Relaxed structures from a DFT study of the reaction Si-O + NH3 → Si-NH2 + H-O of one molecule with one Si-O bond in amorphous SiO2 of ordinary density, built by bond switching

They can include metastable forms, forms that only their symmetry keeps from distorting, and reference structures, such as a clean host or a free molecule. Many lattices were held, and may come from another functional. Learned potentials proposed many of the starting structures, and made any amorphous part.

A cell of the film with the gas or its products, at a minimum along the reaction's path (3 H, 1 N, 72 O and 36 Si atoms), relaxed in r2SCAN+rVV10:
112
Lattice="11.4902 0.0023 0.0494 0.0017 11.7105 0.0344 0.0495 0.0341 11.5699" pbc="T T T"
O 4.939 4.217 0.14
O 2.539 5.881 0.107
O 0.719 7.721 0.149
Si 6.025 7.673 0.141
Si 1.233 2.12 0.254
Si 4.314 2.718 0.278
O 2.723 2.72 0.515
O 1.262 0.564 0.729
O 5.066 6.728 1.032
O 0.184 3.05 1.077
Si 8.113 4.25 1.061
Si 1.526 6.662 1.11
O 7.05 8.453 1.077
Si 6.776 1.564 1.361
Si 5.31 5.186 1.398
O 5.211 2.049 1.489
O 7.901 2.713 1.475
O 9.593 4.729 1.47
O 6.897 5.07 1.768
O 0.564 5.568 1.823
Si 11.064 4.292 1.992
O 9.24 9.335 1.967
O 2.378 7.513 2.216
Si 1.213 11.579 2.217
Si 7.791 8.776 2.447
O 2.133 10.238 2.382
O 11.159 11.122 2.505
O 7.116 0.585 2.572
O 4.324 4.731 2.569
O 0.154 8.538 2.708
Si 10.52 9.674 2.87
Si 1.73 8.774 3.006
O 1.682 1.028 3.196
O 7.877 7.472 3.397
O 7.033 9.869 3.35
O 10.861 3.848 3.545
Si 7.129 11.371 3.921
O 3.38 2.843 4.149
Si 4.169 4.246 4.087
O 10.076 9.667 4.412
Si 2.419 1.608 4.505
O 8.332 3.808 4.466
O 1.958 8.795 4.601
O 5.655 4.08 4.692
Si 9.906 3.658 4.846
O 3.288 5.399 4.782
O 5.812 11.642 4.807
O 8.47 11.626 4.816
O 9.82 6.914 4.975
Si 8.219 7.206 4.952
O 3.257 0.409 5.164
Si 7.091 4.371 5.361
Si 9.791 10.874 5.428
O 1.279 2.097 5.542
O 10.107 2.232 5.544
O 7.34 5.963 5.507
O 0.868 6.275 5.581
O 4.156 9.663 5.578
O 11.164 11.705 5.628
Si 4.515 11.249 5.669
O 7.85 8.447 5.916
O 10.347 4.658 6.043
Si 2.397 5.937 6.005
Si 10.802 6.202 6.042
Si 2.8 8.866 5.987
Si 11.386 1.492 6.169
O 3.062 7.342 6.491
O 7.103 3.635 6.804
O 9.544 10.222 6.877
O 2.397 4.764 7.111
Si 8.245 9.332 7.219
O 2.022 9.643 7.195
O 4.762 11.539 7.244
O 10.552 6.87 7.492
O 7.082 10.397 7.464
O 4.619 3.384 7.62
O 11.422 1.572 7.793
Si 6.166 3.416 8.1
Si 3.122 3.725 8.12
O 2.387 2.301 8.215
Si 5.681 10.603 8.194
O 5.086 9.101 8.387
O 8.567 8.375 8.467
Si 9.499 7.077 8.704
Si 1.161 1.44 8.811
O 8.554 5.79 8.847
Si 1.733 9.99 8.763
O 6.654 2.066 8.873
O 1.52 11.575 8.945
O 6.25 4.684 9.097
H 9.477 0.567 9.312
O 0.472 9.142 9.353
O 1.368 6.607 9.459
O 3.063 4.49 9.551
O 3.929 6.999 9.586
H 10.005 10.747 9.583
O 5.772 11.361 9.604
Si 4.259 8.583 9.673
O 2.941 9.509 9.734
N 9.219 11.376 9.745
Si 7.4 5.441 9.921
Si 6.058 1.146 10.078
Si 2.755 5.986 10.063
O 10.335 7.253 10.073
Si 0.381 7.716 10.145
O 0.826 2.081 10.264
O 4.665 1.886 10.51
O 6.854 6.795 10.618
H 9.136 11.505 10.752
O 8.018 4.45 11.031
O 5.145 8.81 10.998
O 6.973 1.01 11.416

A cell of the film after the reaction (3 H, 1 N, 72 O and 36 Si atoms), relaxed in r2SCAN+rVV10:
112
Lattice="11.4902 0.0023 0.0494 0.0017 11.7105 0.0344 0.0495 0.0341 11.5699" pbc="T T T"
Si 4.296 2.801 0.184
O 4.898 4.312 0.162
Si 6.353 7.582 0.158
Si 1.31 2.031 0.434
O 2.582 6.075 0.358
O 2.734 2.792 0.536
O 0.604 7.78 0.454
O 1.502 0.519 0.998
Si 6.644 1.323 1.086
O 5.34 6.738 1.109
O 7.436 8.343 1.053
Si 8.037 3.865 1.236
O 5.182 2.022 1.304
O 0.22 2.866 1.277
Si 1.408 6.662 1.332
Si 5.35 5.166 1.476
O 7.819 2.306 1.615
O 9.52 4.374 1.591
O 0.433 5.455 1.775
O 6.876 4.777 1.926
O 6.602 11.652 1.902
Si 11.043 4.132 2.076
O 9.11 9.872 2.254
Si 7.891 8.831 2.502
Si 1.34 11.577 2.504
O 4.287 4.809 2.631
O 1.986 7.429 2.645
O 2.028 10.111 2.678
O 11.235 11.425 2.828
O 11.291 8.812 3.153
Si 10.354 10.13 3.236
O 6.732 9.568 3.35
O 8.321 7.579 3.433
Si 1.394 8.763 3.362
Si 6.518 11.17 3.436
O 2.002 0.886 3.515
O 10.979 3.805 3.657
Si 4.258 4.263 4.148
O 5.039 11.363 4.064
O 7.586 0.331 4.211
O 3.529 2.837 4.288
O 8.441 3.634 4.481
O 5.79 4.087 4.595
O 9.803 10.302 4.734
Si 2.619 1.62 4.799
Si 10.003 3.533 4.907
O 3.446 5.365 4.99
Si 8.38 7.268 5.011
O 1.566 8.788 4.971
H 7.801 0.186 5.165
Si 7.214 4.367 5.262
O 7.505 5.951 5.333
O 9.947 7.051 5.366
O 0.908 6.076 5.528
Si 4.476 11.104 5.544
O 10.333 2.107 5.579
O 1.414 2.175 5.719
O 3.851 9.631 5.677
O 3.402 0.575 5.76
O 7.821 8.475 5.957
O 10.293 4.581 6.095
Si 2.409 5.87 6.104
Si 10.912 6.064 6.196
Si 2.578 8.827 6.237
Si 10.033 10.882 6.217
O 11.5 11.597 6.233
Si 0.099 1.499 6.357
H 8.844 1.231 6.481
N 8.77 0.236 6.649
O 2.942 7.302 6.644
O 7.146 3.737 6.745
O 5.633 11.154 6.677
O 9.876 9.623 7.236
O 2.295 4.77 7.273
Si 8.42 8.914 7.405
O 1.976 9.556 7.547
H 8.357 0.059 7.555
O 4.626 3.69 7.688
O 10.906 6.466 7.763
O 0.067 1.755 7.958
Si 6.202 3.559 8.03
Si 5.908 10.426 8.091
O 7.453 9.97 8.155
Si 3.137 3.863 8.304
O 8.564 7.594 8.296
O 5.034 9.077 8.322
O 2.523 2.391 8.473
O 6.572 2.097 8.629
Si 9.76 6.686 8.882
Si 1.289 1.502 9.005
O 6.501 4.728 9.088
Si 1.866 10.057 9.085
O 1.73 11.658 9.085
O 9.064 5.312 9.34
O 5.558 11.477 9.27
O 3.03 4.635 9.731
O 1.441 6.827 9.734
Si 5.911 1.227 9.819
O 4.025 7.039 9.773
Si 4.43 8.605 9.756
O 0.591 9.369 9.813
O 3.145 9.569 9.98
Si 7.647 5.177 10.114
O 10.395 7.407 10.169
O 4.603 2.054 10.345
Si 2.796 6.128 10.301
Si 0.405 7.884 10.426
O 0.846 1.983 10.476
O 7.196 6.582 10.769
O 5.568 8.737 10.901
O 6.91 1.059 11.074
O 7.862 4.02 11.209

A cell of the film with the gas or its products, at a minimum along the reaction's path (3 H, 1 N, 72 O and 36 Si atoms), relaxed in r2SCAN+rVV10:
112
Lattice="11.4902 0.0023 0.0494 0.0017 11.7105 0.0344 0.0495 0.0341 11.5699" pbc="T T T"
O 2.55 5.777 0.19
Si 4.337 2.688 0.339
O 4.981 4.184 0.256
O 0.657 7.53 0.26
Si 5.926 7.651 0.273
Si 1.333 1.936 0.358
O 2.748 2.693 0.513
H 9.867 6.281 0.53
H 8.468 7.092 0.676
O 1.497 0.378 0.799
Si 8.168 4.444 1.144
N 9.006 6.325 1.072
O 4.97 6.697 1.144
Si 1.5 6.474 1.207
O 6.968 8.437 1.207
O 0.353 2.718 1.372
Si 6.74 1.633 1.459
O 7.649 2.913 1.529
Si 5.304 5.161 1.523
O 5.124 1.941 1.562
O 9.706 4.119 1.577
O 6.875 5.18 1.91
O 0.55 5.337 1.865
H 9.263 6.598 2.022
O 9.194 9.339 2.022
Si 11.161 3.981 2.166
Si 1.304 11.438 2.296
O 2.282 7.329 2.354
O 2.15 10.056 2.489
O 11.216 11.05 2.514
Si 7.734 8.84 2.551
O 7.123 0.701 2.715
O 4.296 4.671 2.665
O 0.08 8.459 2.802
Si 10.497 9.655 2.915
Si 1.668 8.623 3.114
O 1.745 0.867 3.308
O 6.989 9.951 3.419
O 7.866 7.551 3.52
O 10.964 3.752 3.767
Si 7.093 11.444 4.026
O 3.373 2.765 4.234
Si 4.164 4.167 4.178
O 10.015 9.689 4.446
Si 2.412 1.536 4.611
O 8.358 3.773 4.558
O 1.906 8.666 4.706
O 5.661 3.998 4.764
O 3.289 5.316 4.895
O 5.769 11.631 4.928
O 8.432 11.646 4.938
Si 9.912 3.6 4.998
O 9.813 6.861 5.034
Si 8.213 7.183 5.052
O 3.227 0.38 5.367
Si 7.091 4.328 5.426
O 7.313 5.93 5.533
Si 9.769 10.881 5.491
O 1.249 2.065 5.606
O 10.066 2.191 5.738
O 0.86 6.195 5.688
O 4.101 9.616 5.678
O 11.16 11.683 5.671
Si 4.489 11.197 5.803
Si 2.392 5.853 6.112
Si 10.788 6.162 6.128
O 7.868 8.379 6.08
Si 2.761 8.783 6.08
O 10.305 4.631 6.186
Si 11.382 1.445 6.277
O 3.053 7.266 6.596
O 7.107 3.632 6.888
O 9.564 10.211 6.939
O 2.391 4.675 7.215
Si 8.286 9.319 7.33
O 1.956 9.547 7.276
O 4.77 11.454 7.377
O 10.518 6.876 7.552
O 7.135 10.39 7.608
O 4.628 3.291 7.695
O 11.439 1.495 7.895
Si 6.174 3.382 8.185
Si 3.138 3.638 8.214
O 2.388 2.224 8.347
Si 5.72 10.563 8.329
O 5.155 9.05 8.531
O 8.652 8.445 8.629
Si 9.483 7.067 8.779
Si 1.698 9.901 8.847
Si 1.16 1.35 8.924
O 8.439 5.862 8.882
O 6.71 2.047 8.955
O 1.505 11.483 9.033
O 6.203 4.662 9.175
O 1.403 6.523 9.54
O 0.466 9.04 9.481
O 3.117 4.423 9.632
O 3.954 6.944 9.694
O 5.859 11.345 9.72
Si 4.259 8.534 9.771
O 2.934 9.437 9.781
Si 7.333 5.452 9.998
O 10.352 7.111 10.141
Si 6.113 1.147 10.182
Si 2.792 5.908 10.151
Si 0.395 7.601 10.234
O 0.817 1.935 10.401
O 4.71 1.893 10.551
O 6.777 6.804 10.726
O 8.019 4.495 11.084
O 5.063 8.804 11.14
O 6.997 1.009 11.535

A cell of the film with the gas or its products, at a minimum along the reaction's path (3 H, 1 N, 72 O and 36 Si atoms), relaxed in r2SCAN+rVV10:
112
Lattice="11.4902 0.0023 0.0494 0.0017 11.7105 0.0344 0.0495 0.0341 11.5699" pbc="T T T"
O 2.539 5.808 0.174
O 0.703 7.635 0.197
Si 1.254 2.031 0.334
O 4.944 4.138 0.253
Si 5.987 7.625 0.261
Si 4.301 2.645 0.386
H 9.335 7.645 0.461
O 2.712 2.688 0.618
O 1.325 0.476 0.801
Si 8.071 4.039 1.135
O 6.938 8.537 1.144
O 0.188 2.924 1.18
Si 1.501 6.572 1.159
O 5.088 6.647 1.184
Si 6.727 1.377 1.449
H 8.818 6.424 1.439
N 9.172 7.375 1.433
O 9.561 4.517 1.527
Si 5.325 5.097 1.515
O 5.181 1.929 1.577
O 7.862 2.522 1.567
O 0.486 5.491 1.832
O 6.917 4.933 1.862
H 10.096 7.321 1.872
Si 11.051 4.165 2.064
O 9.184 9.717 2.135
O 2.283 7.432 2.298
Si 1.313 11.568 2.326
Si 7.947 8.62 2.419
O 2.167 10.182 2.482
O 7.06 0.395 2.647
O 4.338 4.632 2.68
O 0.084 8.622 2.657
O 11.257 11.241 2.74
Si 10.52 9.824 2.99
Si 1.661 8.729 3.053
O 1.867 1.04 3.227
O 7.08 9.646 3.436
O 7.863 7.378 3.525
O 10.857 3.802 3.634
Si 7.139 11.138 3.975
Si 4.188 4.224 4.223
O 3.442 2.812 4.364
O 10.188 9.606 4.549
Si 2.478 1.562 4.62
O 8.32 3.765 4.559
O 1.843 8.693 4.655
O 5.67 4.114 4.833
Si 9.892 3.597 4.93
O 3.275 5.385 4.86
O 5.827 11.439 4.876
O 8.464 11.481 4.898
O 9.812 6.904 5.11
Si 8.199 7.175 5.072
O 3.282 0.341 5.271
Si 7.114 4.337 5.499
O 1.275 2.016 5.599
O 10.107 2.168 5.609
O 4.068 9.555 5.61
Si 9.795 10.79 5.558
O 7.389 5.916 5.699
O 0.836 6.18 5.67
Si 4.512 11.115 5.722
O 11.151 11.643 5.778
O 7.812 8.418 6.036
Si 2.703 8.793 6.03
O 10.311 4.597 6.131
Si 2.368 5.869 6.095
Si 10.777 6.136 6.147
Si 11.383 1.439 6.258
O 2.981 7.292 6.592
O 7.119 3.556 6.92
O 9.553 10.134 7.01
O 2.395 4.68 7.186
O 1.931 9.602 7.217
Si 8.245 9.26 7.344
O 4.77 11.389 7.297
O 10.541 6.762 7.619
O 4.616 3.312 7.687
O 7.144 10.358 7.708
O 11.423 1.557 7.878
Si 6.153 3.334 8.196
Si 3.116 3.63 8.188
O 2.402 2.197 8.281
Si 5.666 10.498 8.293
O 5.116 8.975 8.451
O 8.556 8.283 8.584
Si 9.472 6.976 8.809
Si 1.687 9.913 8.797
Si 1.156 1.366 8.887
O 6.606 1.97 8.967
O 8.527 5.698 8.984
O 1.48 11.493 9.021
O 6.214 4.605 9.198
O 0.448 9.038 9.397
O 1.337 6.486 9.527
O 3.037 4.375 9.631
O 3.898 6.874 9.6
Si 4.228 8.457 9.698
O 2.921 9.399 9.717
O 5.669 11.276 9.696
Si 7.36 5.343 10.044
Si 2.734 5.876 10.122
Si 5.982 1.057 10.165
O 10.315 7.169 10.179
Si 0.375 7.625 10.191
O 0.846 2.006 10.347
O 4.612 1.827 10.6
O 6.861 6.696 10.787
O 7.971 4.297 11.114
O 5.054 8.669 11.057
O 6.909 0.873 11.484

A cell of the film with the gas or its products, at a minimum along the reaction's path (3 H, 1 N, 72 O and 36 Si atoms), relaxed in r2SCAN+rVV10:
112
Lattice="11.4902 0.0023 0.0494 0.0017 11.7105 0.0344 0.0495 0.0341 11.5699" pbc="T T T"
O 10.492 3.729 0.142
O 4.866 4.425 0.238
O 2.501 5.802 0.236
Si 4.373 2.869 0.259
O 0.463 7.389 0.321
Si 1.452 1.831 0.386
O 2.806 2.716 0.425
Si 5.852 7.792 0.359
O 1.82 0.32 0.891
H 9.614 6.106 1.2
O 7.048 8.407 1.224
Si 7.89 4.562 1.289
Si 1.37 6.363 1.257
O 4.854 6.906 1.278
Si 6.831 1.757 1.357
O 5.262 2.194 1.46
O 0.519 2.511 1.484
O 7.851 2.987 1.588
Si 5.056 5.334 1.573
Si 11.027 3.836 1.694
N 9.337 5.349 1.831
O 0.527 5.142 1.883
O 6.619 5.237 2.02
O 9.302 9.427 1.958
O 2.105 7.213 2.435
Si 1.509 11.374 2.363
O 7.122 0.713 2.524
Si 7.87 8.882 2.509
O 2.221 9.912 2.513
O 11.386 11.103 2.509
O 4.082 4.724 2.675
H 9.296 5.763 2.763
Si 10.534 9.8 2.943
O 0.026 8.531 3.026
O 10.327 3.272 3.093
Si 1.639 8.555 3.208
O 7.073 9.994 3.338
O 2.032 0.644 3.499
O 8.073 7.661 3.563
Si 6.985 11.508 3.867
Si 4.059 4.237 4.21
O 3.499 2.729 4.31
O 9.864 10.027 4.386
Si 9.757 3.668 4.534
O 8.13 3.751 4.506
O 5.535 11.625 4.563
Si 2.54 1.509 4.76
O 5.559 4.349 4.801
O 1.972 8.614 4.782
O 8.176 0.189 4.877
O 10.351 5.126 4.858
O 3.062 5.286 4.899
Si 8.24 7.453 5.16
Si 7.033 4.518 5.426
O 7.487 6.073 5.539
O 9.834 7.46 5.515
Si 9.54 11.179 5.453
O 10.862 0.359 5.583
O 1.283 2.126 5.572
O 3.342 0.523 5.77
O 10.202 2.785 5.809
O 4.053 9.682 5.811
Si 4.595 11.213 5.812
O 0.849 6.378 5.883
Si 10.75 6.204 5.971
O 7.627 8.638 6.097
Si 2.351 5.88 6.204
Si 2.78 8.747 6.181
Si 11.34 1.743 6.266
O 3.166 7.227 6.646
O 7.038 3.874 6.906
O 9.315 10.521 6.898
O 5.487 11.368 7.149
O 2.318 4.666 7.267
Si 8.394 9.301 7.387
O 1.897 9.388 7.394
O 10.35 5.871 7.511
O 4.591 3.343 7.687
O 11.441 1.669 7.887
O 9.3 8.226 8.147
Si 6.132 3.48 8.175
Si 3.107 3.654 8.26
O 2.402 2.217 8.429
O 7.349 9.918 8.426
Si 5.864 10.512 8.461
Si 9.551 6.72 8.633
O 4.89 9.226 8.602
O 6.762 2.117 8.821
Si 1.13 1.333 8.921
O 8.165 5.988 8.908
Si 1.554 9.839 8.926
O 1.343 11.434 8.907
O 6.1 4.638 9.309
O 3.14 4.49 9.65
O 1.41 6.55 9.562
O 0.32 8.969 9.567
O 5.758 11.504 9.723
O 3.914 7.058 9.831
Si 4.129 8.665 9.91
O 10.348 6.806 10.038
O 2.744 9.476 9.972
Si 6.158 1.296 10.09
Si 7.143 5.586 10.073
Si 2.783 5.956 10.206
Si 0.293 7.496 10.276
O 0.868 1.752 10.46
O 4.82 2.134 10.465
O 6.536 6.908 10.754
O 7.934 4.789 11.244
O 5.018 8.981 11.23
H 9.968 4.404 11.279
O 7.11 1.233 11.409

A cell of the film after the reaction (3 H, 1 N, 72 O and 36 Si atoms), relaxed in r2SCAN+rVV10:
112
Lattice="11.4902 0.0023 0.0494 0.0017 11.7105 0.0344 0.0495 0.0341 11.5699" pbc="T T T"
O 4.895 4.333 0.218
O 2.563 5.855 0.168
Si 4.409 2.786 0.324
O 10.19 3.888 0.307
O 0.666 7.609 0.27
Si 5.909 7.745 0.275
Si 1.394 1.945 0.372
O 2.832 2.668 0.478
O 1.6 0.379 0.777
H 9.611 6.071 1.125
Si 1.481 6.502 1.188
O 4.97 6.813 1.196
O 7.029 8.461 1.157
Si 7.974 4.445 1.262
O 0.475 2.715 1.424
Si 6.886 1.708 1.492
Si 5.152 5.254 1.535
O 5.312 2.165 1.552
O 7.969 2.892 1.691
Si 10.991 4.056 1.772
O 0.537 5.34 1.775
N 9.351 5.382 1.838
O 6.689 5.101 2.03
O 9.278 9.312 1.953
Si 1.381 11.419 2.26
O 2.28 7.302 2.366
O 2.205 10.022 2.439
O 11.286 11.051 2.44
Si 7.817 8.838 2.488
O 4.118 4.734 2.631
O 7.164 0.715 2.717
H 9.162 5.911 2.691
O 0.116 8.467 2.853
Si 10.55 9.676 2.871
Si 1.711 8.617 3.116
O 1.832 0.785 3.332
O 10.549 3.606 3.307
O 7.085 9.964 3.361
O 7.916 7.552 3.475
Si 7.115 11.433 4.02
O 3.342 2.798 4.217
Si 4.056 4.238 4.156
O 10.01 9.788 4.373
O 8.187 3.761 4.49
Si 2.414 1.55 4.619
Si 9.787 3.574 4.72
O 1.981 8.704 4.7
O 5.552 4.142 4.754
O 3.182 5.38 4.869
O 5.754 11.611 4.865
O 8.397 11.655 5.006
Si 8.165 7.283 5.052
O 9.774 7.09 5.188
Si 7.004 4.402 5.396
O 3.263 0.479 5.468
O 1.208 2.103 5.546
O 7.32 5.989 5.512
Si 9.761 10.892 5.501
O 10.032 2.242 5.586
O 11.114 0.022 5.711
O 0.836 6.325 5.722
O 10.335 4.673 5.77
O 4.109 9.685 5.765
Si 4.521 11.259 5.843
O 7.685 8.502 5.998
Si 2.354 5.925 6.125
Si 10.759 6.176 6.093
Si 2.772 8.827 6.108
Si 11.324 1.541 6.234
O 3.072 7.307 6.619
O 7.041 3.729 6.865
O 9.594 10.099 6.892
O 2.358 4.715 7.194
Si 8.271 9.284 7.298
O 1.919 9.573 7.28
O 4.91 11.55 7.388
O 10.505 6.565 7.638
O 4.594 3.305 7.701
O 7.239 10.419 7.733
O 11.386 1.667 7.861
Si 6.141 3.449 8.173
Si 3.109 3.697 8.208
O 2.349 2.291 8.37
Si 5.801 10.645 8.384
O 8.627 8.276 8.489
O 5.167 9.165 8.593
Si 9.475 6.944 8.817
Si 1.647 9.968 8.839
Si 1.093 1.43 8.904
O 6.777 2.146 8.934
O 8.435 5.752 9.036
O 1.388 11.551 8.958
O 6.12 4.718 9.177
O 1.363 6.585 9.541
O 0.439 9.092 9.493
O 3.112 4.52 9.602
O 3.905 7.073 9.688
Si 4.224 8.658 9.803
O 2.912 9.584 9.775
O 5.961 11.445 9.77
Si 7.209 5.506 10.053
Si 2.77 5.999 10.131
Si 6.228 1.255 10.187
O 10.313 7.164 10.179
Si 0.355 7.655 10.256
O 0.79 1.964 10.423
O 4.829 1.985 10.562
O 6.667 6.899 10.674
O 5.011 8.905 11.191
H 10.514 3.182 11.319
O 7.745 4.588 11.253
O 7.149 1.182 11.532

A cell of the film with the gas or its products, at a minimum along the reaction's path (3 H, 1 N, 72 O and 36 Si atoms), relaxed in r2SCAN+rVV10:
112
Lattice="11.4902 0.0023 0.0494 0.0017 11.7105 0.0344 0.0495 0.0341 11.5699" pbc="T T T"
O 4.938 4.222 0.251
O 2.543 5.8 0.251
O 0.761 7.681 0.273
Si 6.01 7.65 0.293
Si 1.266 2.075 0.365
Si 4.351 2.709 0.354
O 2.762 2.67 0.598
O 1.297 0.52 0.848
Si 8.137 4.298 1.055
O 0.227 3.016 1.184
Si 1.545 6.612 1.246
O 5.08 6.704 1.214
O 7.061 8.441 1.195
Si 6.831 1.555 1.39
O 7.932 2.722 1.372
O 5.262 2.023 1.542
Si 5.344 5.151 1.527
O 9.618 4.693 1.577
O 6.923 5.017 1.896
O 0.575 5.534 1.96
Si 11.079 4.25 2.091
O 9.301 9.247 2.057
O 2.406 7.462 2.346
Si 1.246 11.526 2.33
Si 7.834 8.753 2.545
O 2.166 10.184 2.504
O 11.194 11.065 2.62
O 7.18 0.642 2.663
O 4.355 4.664 2.687
O 0.19 8.487 2.875
Si 10.551 9.621 2.985
Si 1.77 8.725 3.142
O 1.712 0.97 3.315
O 7.117 9.892 3.423
O 7.89 7.462 3.522
O 10.898 3.788 3.643
Si 7.179 11.395 3.99
Si 4.211 4.169 4.198
O 3.429 2.764 4.267
O 10.051 9.647 4.514
Si 2.463 1.534 4.62
O 8.371 3.706 4.561
O 2.015 8.748 4.736
O 5.699 3.995 4.798
Si 9.949 3.597 4.939
O 3.348 5.324 4.913
O 5.852 11.6 4.887
O 8.5 11.652 4.916
O 9.86 6.897 5.103
Si 8.258 7.156 5.057
O 3.296 0.322 5.267
Si 7.139 4.268 5.452
Si 9.8 10.867 5.526
O 10.162 2.182 5.648
O 7.4 5.873 5.586
O 1.336 2.027 5.668
O 0.915 6.205 5.664
O 4.222 9.588 5.709
Si 4.571 11.181 5.763
O 11.196 11.653 5.751
O 10.363 4.62 6.125
Si 2.435 5.865 6.116
Si 10.852 6.152 6.145
O 7.846 8.356 6.068
Si 2.855 8.803 6.122
Si 11.432 1.442 6.287
O 3.109 7.269 6.612
O 7.135 3.574 6.917
O 9.521 10.218 6.972
O 2.427 4.7 7.231
Si 8.291 9.259 7.344
O 2.086 9.574 7.339
O 4.828 11.473 7.336
H 6.628 6.18 7.363
O 10.652 6.808 7.606
O 4.657 3.327 7.703
O 7.105 10.26 7.725
O 11.452 1.553 7.904
Si 6.208 3.212 8.199
Si 3.167 3.661 8.233
H 5.278 6.277 8.322
N 6.278 6.469 8.279
H 6.344 7.485 8.302
Si 5.658 10.523 8.342
O 2.428 2.243 8.354
O 8.683 8.315 8.579
O 5.008 9.044 8.554
O 6.624 1.762 8.819
Si 9.58 6.98 8.813
Si 1.176 1.397 8.928
O 8.623 5.712 8.884
Si 1.721 9.94 8.89
O 1.501 11.524 9.04
O 6.363 4.254 9.392
O 0.476 9.055 9.447
O 1.373 6.518 9.596
O 3.136 4.456 9.653
Si 7.294 5.515 9.838
O 3.896 6.993 9.769
O 5.681 11.242 9.775
Si 4.203 8.584 9.889
O 2.899 9.513 9.926
Si 6.037 1.044 10.162
Si 2.757 5.919 10.212
O 10.367 7.157 10.207
Si 0.4 7.649 10.273
O 0.845 2.029 10.381
O 4.708 1.896 10.57
O 6.786 6.808 10.732
O 8.071 4.704 11.089
O 5.09 8.803 11.205
O 6.981 0.909 11.475

A cell of the film with the gas or its products, at a minimum along the reaction's path (3 H, 1 N, 72 O and 36 Si atoms), relaxed in r2SCAN+rVV10:
112
Lattice="11.4902 0.0023 0.0494 0.0017 11.7105 0.0344 0.0495 0.0341 11.5699" pbc="T T T"
O 4.986 4.188 0.265
O 2.558 5.829 0.251
O 0.709 7.637 0.279
Si 6.05 7.624 0.254
Si 1.279 2.086 0.377
Si 4.361 2.686 0.379
O 2.77 2.694 0.611
O 1.338 0.53 0.846
O 7.115 8.417 1.134
O 0.235 3.005 1.216
Si 8.159 4.204 1.208
O 5.118 6.69 1.182
Si 1.54 6.609 1.254
Si 6.816 1.512 1.457
Si 5.35 5.141 1.537
O 5.253 2.003 1.584
O 7.941 2.659 1.583
O 9.634 4.678 1.636
O 6.934 5.015 1.913
O 0.6 5.513 1.991
O 9.281 9.396 2.004
Si 11.106 4.23 2.145
O 2.383 7.486 2.348
Si 1.269 11.564 2.342
Si 7.865 8.769 2.492
O 2.173 10.213 2.527
O 11.208 11.138 2.629
O 7.135 0.531 2.673
O 4.348 4.682 2.692
O 0.164 8.543 2.785
Si 10.545 9.694 2.943
Si 1.732 8.751 3.131
O 1.732 1.02 3.313
O 8.037 7.455 3.413
O 7.075 9.81 3.432
O 10.896 3.753 3.684
Si 7.146 11.31 4.016
Si 4.205 4.213 4.22
O 3.396 2.824 4.309
O 10.066 9.653 4.475
Si 2.449 1.575 4.641
O 8.335 3.619 4.558
O 1.91 8.768 4.737
O 5.696 4.003 4.785
O 3.349 5.392 4.903
O 5.817 11.537 4.895
O 8.467 11.588 4.936
Si 9.905 3.554 4.958
Si 8.343 7.154 4.964
O 9.946 6.925 5.064
O 3.282 0.361 5.28
Si 7.133 4.29 5.442
O 7.516 5.859 5.436
Si 9.796 10.831 5.529
O 1.304 2.028 5.685
O 10.136 2.155 5.693
O 0.9 6.124 5.688
O 4.127 9.599 5.715
Si 4.525 11.18 5.778
O 11.182 11.634 5.764
O 7.87 8.341 5.968
O 10.279 4.611 6.127
Si 2.436 5.866 6.134
Si 10.837 6.118 6.141
Si 2.746 8.837 6.127
Si 11.414 1.419 6.313
H 5.4 7.036 6.521
O 2.984 7.316 6.639
O 7.151 3.619 6.919
O 9.536 10.141 6.959
O 2.461 4.688 7.232
N 5.521 6.27 7.181
Si 8.257 9.218 7.276
O 2.009 9.628 7.348
O 4.807 11.486 7.344
H 6.494 6.317 7.475
O 10.585 6.765 7.603
O 7.093 10.265 7.592
O 4.657 3.254 7.764
O 11.443 1.514 7.931
H 4.967 6.515 7.997
Si 6.209 3.354 8.204
Si 3.175 3.655 8.252
Si 5.694 10.542 8.309
O 2.406 2.248 8.366
O 8.594 8.282 8.535
O 5.04 9.073 8.537
Si 9.521 6.984 8.801
O 8.537 5.723 8.94
Si 1.71 9.947 8.923
Si 1.171 1.397 8.956
O 6.719 1.989 8.951
O 1.508 11.529 9.119
O 6.285 4.554 9.284
O 0.468 9.059 9.486
O 1.367 6.52 9.598
O 3.12 4.449 9.673
O 3.912 6.978 9.739
O 5.839 11.315 9.708
Si 4.234 8.567 9.841
O 2.916 9.482 9.91
Si 7.423 5.37 10.059
Si 6.103 1.112 10.174
Si 2.761 5.925 10.205
O 10.333 7.16 10.182
Si 0.376 7.635 10.274
O 0.836 2.054 10.401
O 4.716 1.862 10.604
O 6.841 6.734 10.712
O 5.151 8.77 11.145
O 8.097 4.44 11.181
O 7.017 0.963 11.511
